Relaxed surfaces of Ti2Sn3O10 (P-421m)

Miller indices refer to the conventional cell with roughly a = 4.7 Å, c = 15.5 Å. A slab's termination, or an adsorbate's site, needn't be the most stable one. Unless it was free, the lattice is the bulk crystal's, which may come from another functional.

A (110) slab with OH added as an adsorbate (1 H, 61 O, 18 Sn and 12 Ti atoms, net moment 1 μB), relaxed in r2SCAN with the first 55 atoms held:
92
Lattice="6.6374 0 0 0 15.5529 0 0 0 23.9789" pbc="T T F"
O 1.659 6.94 6.065
O 1.659 10.211 6.082
O 1.659 0.733 6.227
O 1.659 3.678 6.207
O 1.659 13.427 6.21
O 3.745 5.365 7.204
O 6.211 5.365 7.204
Sn 1.659 8.572 7.199
O 3.748 8.584 7.182
O 6.208 8.584 7.182
Ti 1.659 2.233 7.263
O 3.735 2.168 7.267
O 6.222 2.168 7.267
Sn 1.659 5.382 7.3
Sn 1.659 11.754 7.334
O 3.766 11.83 7.272
O 6.19 11.83 7.272
Ti 1.659 14.824 7.302
O 3.755 14.802 7.347
O 6.201 14.802 7.347
Sn 4.978 6.978 7.433
Sn 4.978 10.207 7.433
Sn 4.978 3.753 7.463
Ti 4.978 0.704 7.633
Ti 4.978 13.362 7.615
O 1.659 3.809 8.711
O 1.659 6.996 8.686
O 1.659 10.138 8.7
O 1.659 0.771 8.807
O 1.659 13.285 8.8
O 4.978 6.979 9.423
O 4.978 10.153 9.426
O 4.978 13.346 9.432
O 4.978 0.752 9.461
O 4.978 3.768 9.463
Ti 1.659 0.73 10.739
O 0.271 2.199 10.739
O 3.048 2.199 10.739
Ti 4.978 2.314 10.739
Sn 1.659 3.775 10.739
O 0.34 5.394 10.739
O 2.978 5.394 10.739
Sn 4.978 5.395 10.739
Sn 1.659 6.988 10.739
O 0.343 8.577 10.739
O 2.976 8.577 10.739
Sn 4.978 8.567 10.739
Sn 1.659 10.185 10.739
Sn 4.978 11.728 10.739
O 0.35 11.792 10.739
O 2.969 11.792 10.739
Ti 1.659 13.331 10.739
O 0.303 14.784 10.739
O 3.016 14.784 10.739
Ti 4.978 14.853 10.739
O 4.977 0.758 12.008
O 4.976 3.772 12.02
O 4.957 6.96 12.031
O 4.967 13.364 12.016
O 4.976 10.153 12.097
O 1.657 0.791 12.68
O 1.676 13.33 12.661
O 1.657 3.796 12.758
O 1.691 6.959 12.794
O 1.681 10.152 12.77
Ti 4.975 0.685 13.845
Ti 4.975 13.332 13.838
Sn 4.974 3.744 14.025
Sn 4.96 6.974 14.015
Sn 1.652 5.335 14.144
O 6.247 8.498 14.111
Sn 1.672 11.801 14.089
O 3.748 11.864 14.126
O 6.227 11.907 14.067
O 3.747 14.827 14.127
O 6.203 14.821 14.118
Ti 1.657 2.217 14.224
O 3.726 2.175 14.217
O 6.22 2.172 14.218
Sn 1.657 8.574 14.18
Sn 5.008 10.207 14.207
Ti 1.659 14.835 14.183
O 3.733 5.365 14.3
O 6.21 5.368 14.276
O 3.715 8.542 14.252
O 1.654 0.738 15.27
O 1.651 3.681 15.277
O 1.657 13.431 15.265
O 1.639 6.939 15.414
O 1.553 10.215 15.36
O 5.16 10.169 16.18
H 6.044 10.466 16.441

A (110) slab with OH added as an adsorbate (1 H, 61 O, 18 Sn and 12 Ti atoms, net moment 1 μB), relaxed in r2SCAN with the first 55 atoms held:
92
Lattice="6.6374 0 0 0 15.5529 0 0 0 23.9789" pbc="T T F"
O 1.659 6.94 6.065
O 1.659 10.211 6.082
O 1.659 0.733 6.227
O 1.659 3.678 6.207
O 1.659 13.427 6.21
O 3.745 5.365 7.204
O 6.211 5.365 7.204
Sn 1.659 8.572 7.199
O 3.748 8.584 7.182
O 6.208 8.584 7.182
Ti 1.659 2.233 7.263
O 3.735 2.168 7.267
O 6.222 2.168 7.267
Sn 1.659 5.382 7.3
Sn 1.659 11.754 7.334
O 3.766 11.83 7.272
O 6.19 11.83 7.272
Ti 1.659 14.824 7.302
O 3.755 14.802 7.347
O 6.201 14.802 7.347
Sn 4.978 6.978 7.433
Sn 4.978 10.207 7.433
Sn 4.978 3.753 7.463
Ti 4.978 0.704 7.633
Ti 4.978 13.362 7.615
O 1.659 3.809 8.711
O 1.659 6.996 8.686
O 1.659 10.138 8.7
O 1.659 0.771 8.807
O 1.659 13.285 8.8
O 4.978 6.979 9.423
O 4.978 10.153 9.426
O 4.978 13.346 9.432
O 4.978 0.752 9.461
O 4.978 3.768 9.463
Ti 1.659 0.73 10.739
O 0.271 2.199 10.739
O 3.048 2.199 10.739
Ti 4.978 2.314 10.739
Sn 1.659 3.775 10.739
O 0.34 5.394 10.739
O 2.978 5.394 10.739
Sn 4.978 5.395 10.739
Sn 1.659 6.988 10.739
O 0.343 8.577 10.739
O 2.976 8.577 10.739
Sn 4.978 8.567 10.739
Sn 1.659 10.185 10.739
Sn 4.978 11.728 10.739
O 0.35 11.792 10.739
O 2.969 11.792 10.739
Ti 1.659 13.331 10.739
O 0.303 14.784 10.739
O 3.016 14.784 10.739
Ti 4.978 14.853 10.739
O 4.977 0.73 11.928
O 4.99 3.796 11.997
O 4.992 13.318 12.029
O 4.98 6.986 12.058
O 4.979 10.145 12.05
O 1.635 0.764 12.667
O 1.645 13.272 12.676
O 1.639 3.824 12.769
O 1.659 6.997 12.795
O 1.66 10.128 12.788
Ti 4.981 13.387 13.836
Sn 4.988 3.745 13.978
Sn 4.981 6.976 14.046
Sn 4.98 10.211 14.043
O 3.718 14.736 14.041
O 3.69 2.22 14.09
Sn 1.661 11.761 14.132
O 6.213 14.764 14.129
O 6.246 2.192 14.189
Ti 1.652 2.259 14.221
Sn 1.664 5.374 14.177
Sn 1.662 8.558 14.249
O 3.757 11.808 14.208
O 6.204 11.802 14.218
Ti 1.642 14.805 14.187
Ti 4.932 0.701 14.346
O 3.747 5.369 14.265
O 6.217 5.373 14.28
O 3.748 8.584 14.309
O 6.213 8.583 14.313
O 1.724 0.732 15.248
O 1.67 3.688 15.293
O 1.666 13.414 15.283
O 1.668 6.942 15.415
O 1.666 10.197 15.407
O 4.746 0.664 16.119
H 3.868 0.639 16.524

A (110) slab with OH added as an adsorbate (1 H, 61 O, 18 Sn and 12 Ti atoms, net moment 1 μB), relaxed in r2SCAN with the first 55 atoms held:
92
Lattice="6.6374 0 0 0 15.5529 0 0 0 23.9789" pbc="T T F"
O 1.659 6.94 6.065
O 1.659 10.211 6.082
O 1.659 0.733 6.227
O 1.659 3.678 6.207
O 1.659 13.427 6.21
O 3.745 5.365 7.204
O 6.211 5.365 7.204
Sn 1.659 8.572 7.199
O 3.748 8.584 7.182
O 6.208 8.584 7.182
Ti 1.659 2.233 7.263
O 3.735 2.168 7.267
O 6.222 2.168 7.267
Sn 1.659 5.382 7.3
Sn 1.659 11.754 7.334
O 3.766 11.83 7.272
O 6.19 11.83 7.272
Ti 1.659 14.824 7.302
O 3.755 14.802 7.347
O 6.201 14.802 7.347
Sn 4.978 6.978 7.433
Sn 4.978 10.207 7.433
Sn 4.978 3.753 7.463
Ti 4.978 0.704 7.633
Ti 4.978 13.362 7.615
O 1.659 3.809 8.711
O 1.659 6.996 8.686
O 1.659 10.138 8.7
O 1.659 0.771 8.807
O 1.659 13.285 8.8
O 4.978 6.979 9.423
O 4.978 10.153 9.426
O 4.978 13.346 9.432
O 4.978 0.752 9.461
O 4.978 3.768 9.463
Ti 1.659 0.73 10.739
O 0.271 2.199 10.739
O 3.048 2.199 10.739
Ti 4.978 2.314 10.739
Sn 1.659 3.775 10.739
O 0.34 5.394 10.739
O 2.978 5.394 10.739
Sn 4.978 5.395 10.739
Sn 1.659 6.988 10.739
O 0.343 8.577 10.739
O 2.976 8.577 10.739
Sn 4.978 8.567 10.739
Sn 1.659 10.185 10.739
Sn 4.978 11.728 10.739
O 0.35 11.792 10.739
O 2.969 11.792 10.739
Ti 1.659 13.331 10.739
O 0.303 14.784 10.739
O 3.016 14.784 10.739
Ti 4.978 14.853 10.739
O 4.978 0.741 12.021
O 4.961 3.736 11.988
O 4.962 10.178 12.027
O 4.974 6.998 12.116
O 4.975 13.339 12.066
O 1.656 0.724 12.689
O 1.657 13.317 12.656
O 1.685 3.752 12.765
O 1.681 6.969 12.758
O 1.685 10.177 12.815
Ti 4.986 0.725 13.847
Ti 4.973 13.386 13.886
Sn 4.957 3.761 13.99
Sn 4.961 10.217 14.009
O 6.243 5.289 14.064
Sn 1.661 8.503 14.139
Sn 1.65 11.842 14.064
O 3.751 14.792 14.146
O 6.196 14.79 14.144
O 3.727 2.151 14.209
O 6.216 2.157 14.195
Ti 1.656 2.254 14.218
Sn 1.655 5.344 14.163
O 3.713 5.333 14.186
O 6.261 8.709 14.167
O 6.201 11.817 14.24
Ti 1.664 14.877 14.191
Sn 5.008 6.977 14.254
O 3.703 8.663 14.264
O 3.736 11.816 14.258
O 1.652 0.741 15.276
O 1.646 3.66 15.293
O 1.652 13.427 15.262
O 1.552 6.948 15.359
O 1.626 10.21 15.462
O 5.153 6.961 16.207
H 6.097 6.996 16.42

A (110) slab (60 O, 18 Sn and 12 Ti atoms), relaxed in r2SCAN with the first 55 atoms held:
90
Lattice="6.6374 0 0 0 15.5529 0 0 0 23.9789" pbc="T T F"
O 1.659 6.94 6.065
O 1.659 10.211 6.082
O 1.659 0.733 6.227
O 1.659 3.678 6.207
O 1.659 13.427 6.21
O 3.745 5.365 7.204
O 6.211 5.365 7.204
Sn 1.659 8.572 7.199
O 3.748 8.584 7.182
O 6.208 8.584 7.182
Ti 1.659 2.233 7.263
O 3.735 2.168 7.267
O 6.222 2.168 7.267
Sn 1.659 5.382 7.3
Sn 1.659 11.754 7.334
O 3.766 11.83 7.272
O 6.19 11.83 7.272
Ti 1.659 14.824 7.302
O 3.755 14.802 7.347
O 6.201 14.802 7.347
Sn 4.978 6.978 7.433
Sn 4.978 10.207 7.433
Sn 4.978 3.753 7.463
Ti 4.978 0.704 7.633
Ti 4.978 13.362 7.615
O 1.659 3.809 8.711
O 1.659 6.996 8.686
O 1.659 10.138 8.7
O 1.659 0.771 8.807
O 1.659 13.285 8.8
O 4.978 6.979 9.423
O 4.978 10.153 9.426
O 4.978 13.346 9.432
O 4.978 0.752 9.461
O 4.978 3.768 9.463
Ti 1.659 0.73 10.739
O 0.271 2.199 10.739
O 3.048 2.199 10.739
Ti 4.978 2.314 10.739
Sn 1.659 3.775 10.739
O 0.34 5.394 10.739
O 2.978 5.394 10.739
Sn 4.978 5.395 10.739
Sn 1.659 6.988 10.739
O 0.343 8.577 10.739
O 2.976 8.577 10.739
Sn 4.978 8.567 10.739
Sn 1.659 10.185 10.739
Sn 4.978 11.728 10.739
O 0.35 11.792 10.739
O 2.969 11.792 10.739
Ti 1.659 13.331 10.739
O 0.303 14.784 10.739
O 3.016 14.784 10.739
Ti 4.978 14.853 10.739
O 4.978 0.752 12.018
O 4.978 3.768 12.015
O 4.978 13.346 12.047
O 4.978 6.979 12.057
O 4.977 10.153 12.052
O 1.659 0.769 12.672
O 1.66 13.286 12.678
O 1.663 3.809 12.767
O 1.659 6.995 12.794
O 1.66 10.138 12.78
Ti 4.983 0.703 13.846
Ti 4.977 13.362 13.863
Sn 4.975 3.752 14.015
Sn 4.98 6.978 14.046
Sn 4.976 10.207 14.046
Sn 1.658 11.755 14.145
O 3.756 14.802 14.132
O 6.202 14.801 14.131
Ti 1.661 2.233 14.216
O 3.734 2.166 14.214
O 6.221 2.168 14.211
Sn 1.659 5.382 14.179
O 3.765 11.83 14.206
O 6.189 11.829 14.206
Ti 1.662 14.824 14.177
O 3.744 5.366 14.279
O 6.211 5.362 14.271
Sn 1.659 8.572 14.281
O 3.748 8.582 14.3
O 6.208 8.585 14.294
O 1.659 0.733 15.252
O 1.658 3.678 15.273
O 1.659 13.426 15.268
O 1.651 6.94 15.414
O 1.66 10.211 15.397

A (110) slab (60 O, 18 Sn and 12 Ti atoms), relaxed in HSE06+D4 with the first 55 atoms held:
90
Lattice="6.6374 0 0 0 15.5529 0 0 0 23.9789" pbc="T T F"
O 1.659 6.94 6.065
O 1.659 10.211 6.082
O 1.659 0.733 6.227
O 1.659 3.678 6.207
O 1.659 13.427 6.21
O 3.745 5.365 7.204
O 6.211 5.365 7.204
Sn 1.659 8.572 7.199
O 3.748 8.584 7.182
O 6.208 8.584 7.182
Ti 1.659 2.233 7.263
O 3.735 2.168 7.267
O 6.222 2.168 7.267
Sn 1.659 5.382 7.3
Sn 1.659 11.754 7.334
O 3.766 11.83 7.272
O 6.19 11.83 7.272
Ti 1.659 14.824 7.302
O 3.755 14.802 7.347
O 6.201 14.802 7.347
Sn 4.978 6.978 7.433
Sn 4.978 10.207 7.433
Sn 4.978 3.753 7.463
Ti 4.978 0.704 7.633
Ti 4.978 13.362 7.615
O 1.659 3.809 8.711
O 1.659 6.996 8.686
O 1.659 10.138 8.7
O 1.659 0.771 8.807
O 1.659 13.285 8.8
O 4.978 6.979 9.423
O 4.978 10.153 9.426
O 4.978 13.346 9.432
O 4.978 0.752 9.461
O 4.978 3.768 9.463
Ti 1.659 0.73 10.739
O 0.271 2.199 10.739
O 3.048 2.199 10.739
Ti 4.978 2.314 10.739
Sn 1.659 3.775 10.739
O 0.34 5.394 10.739
O 2.978 5.394 10.739
Sn 4.978 5.395 10.739
Sn 1.659 6.988 10.739
O 0.343 8.577 10.739
O 2.976 8.577 10.739
Sn 4.978 8.567 10.739
Sn 1.659 10.185 10.739
Sn 4.978 11.728 10.739
O 0.35 11.792 10.739
O 2.969 11.792 10.739
Ti 1.659 13.331 10.739
O 0.303 14.784 10.739
O 3.016 14.784 10.739
Ti 4.978 14.853 10.739
O 4.978 0.752 12.001
O 4.978 3.765 11.996
O 4.978 6.979 12.04
O 4.978 10.153 12.035
O 4.978 13.35 12.033
O 1.659 0.77 12.647
O 1.659 13.282 12.654
O 1.659 3.814 12.752
O 1.659 6.996 12.777
O 1.659 10.137 12.762
Ti 4.978 0.706 13.817
Ti 4.978 13.365 13.836
Sn 4.978 3.755 13.983
Sn 4.978 6.98 14.016
Sn 4.978 10.207 14.015
Sn 1.659 11.754 14.11
Ti 1.659 14.828 14.135
O 3.764 14.804 14.091
O 6.192 14.804 14.091
Ti 1.659 2.238 14.18
O 3.74 2.171 14.172
O 6.216 2.171 14.172
Sn 1.659 5.383 14.15
O 3.75 5.366 14.237
O 6.206 5.366 14.237
O 3.772 11.828 14.169
O 6.185 11.828 14.169
Sn 1.659 8.572 14.25
O 3.753 8.584 14.26
O 6.203 8.584 14.26
O 1.659 0.735 15.193
O 1.659 3.672 15.227
O 1.659 13.436 15.21
O 1.659 6.94 15.372
O 1.659 10.213 15.352

A (110) slab with OH added as an adsorbate (1 H, 61 O, 18 Sn and 12 Ti atoms, net moment 1 μB), relaxed in HSE06+D4 with the first 55 atoms held:
92
Lattice="6.6374 0 0 0 15.5529 0 0 0 23.9789" pbc="T T F"
O 1.659 6.94 6.065
O 1.659 10.211 6.082
O 1.659 0.733 6.227
O 1.659 3.678 6.207
O 1.659 13.427 6.21
O 3.745 5.365 7.204
O 6.211 5.365 7.204
Sn 1.659 8.572 7.199
O 3.748 8.584 7.182
O 6.208 8.584 7.182
Ti 1.659 2.233 7.263
O 3.735 2.168 7.267
O 6.222 2.168 7.267
Sn 1.659 5.382 7.3
Sn 1.659 11.754 7.334
O 3.766 11.83 7.272
O 6.19 11.83 7.272
Ti 1.659 14.824 7.302
O 3.755 14.802 7.347
O 6.201 14.802 7.347
Sn 4.978 6.978 7.433
Sn 4.978 10.207 7.433
Sn 4.978 3.753 7.463
Ti 4.978 0.704 7.633
Ti 4.978 13.362 7.615
O 1.659 3.809 8.711
O 1.659 6.996 8.686
O 1.659 10.138 8.7
O 1.659 0.771 8.807
O 1.659 13.285 8.8
O 4.978 6.979 9.423
O 4.978 10.153 9.426
O 4.978 13.346 9.432
O 4.978 0.752 9.461
O 4.978 3.768 9.463
Ti 1.659 0.73 10.739
O 0.271 2.199 10.739
O 3.048 2.199 10.739
Ti 4.978 2.314 10.739
Sn 1.659 3.775 10.739
O 0.34 5.394 10.739
O 2.978 5.394 10.739
Sn 4.978 5.395 10.739
Sn 1.659 6.988 10.739
O 0.343 8.577 10.739
O 2.976 8.577 10.739
Sn 4.978 8.567 10.739
Sn 1.659 10.185 10.739
Sn 4.978 11.728 10.739
O 0.35 11.792 10.739
O 2.969 11.792 10.739
Ti 1.659 13.331 10.739
O 0.303 14.784 10.739
O 3.016 14.784 10.739
Ti 4.978 14.853 10.739
O 4.978 0.741 12.002
O 4.962 3.734 11.968
O 4.962 10.177 12.008
O 4.975 13.344 12.05
O 4.976 6.996 12.098
O 1.659 13.317 12.632
O 1.657 0.726 12.664
O 1.682 6.967 12.742
O 1.683 3.757 12.75
O 1.683 10.177 12.804
Ti 4.985 0.727 13.817
Ti 4.975 13.389 13.855
Sn 4.959 3.762 13.957
O 6.242 5.285 14.041
Sn 4.963 10.215 13.977
Sn 1.652 11.846 14.029
Sn 1.656 5.344 14.136
O 3.716 5.329 14.145
Sn 1.661 8.501 14.108
O 6.26 8.709 14.126
O 3.762 14.794 14.103
O 6.188 14.793 14.101
Ti 1.665 14.881 14.149
O 3.734 2.154 14.167
O 6.211 2.156 14.155
Ti 1.656 2.257 14.18
Sn 5.006 6.975 14.211
O 3.706 8.663 14.216
O 3.742 11.815 14.212
O 6.2 11.817 14.196
O 1.654 0.739 15.218
O 1.651 3.65 15.248
O 1.654 13.435 15.207
O 1.556 6.946 15.317
O 1.636 10.216 15.434
O 5.158 6.974 16.155
H 6.098 6.952 16.371
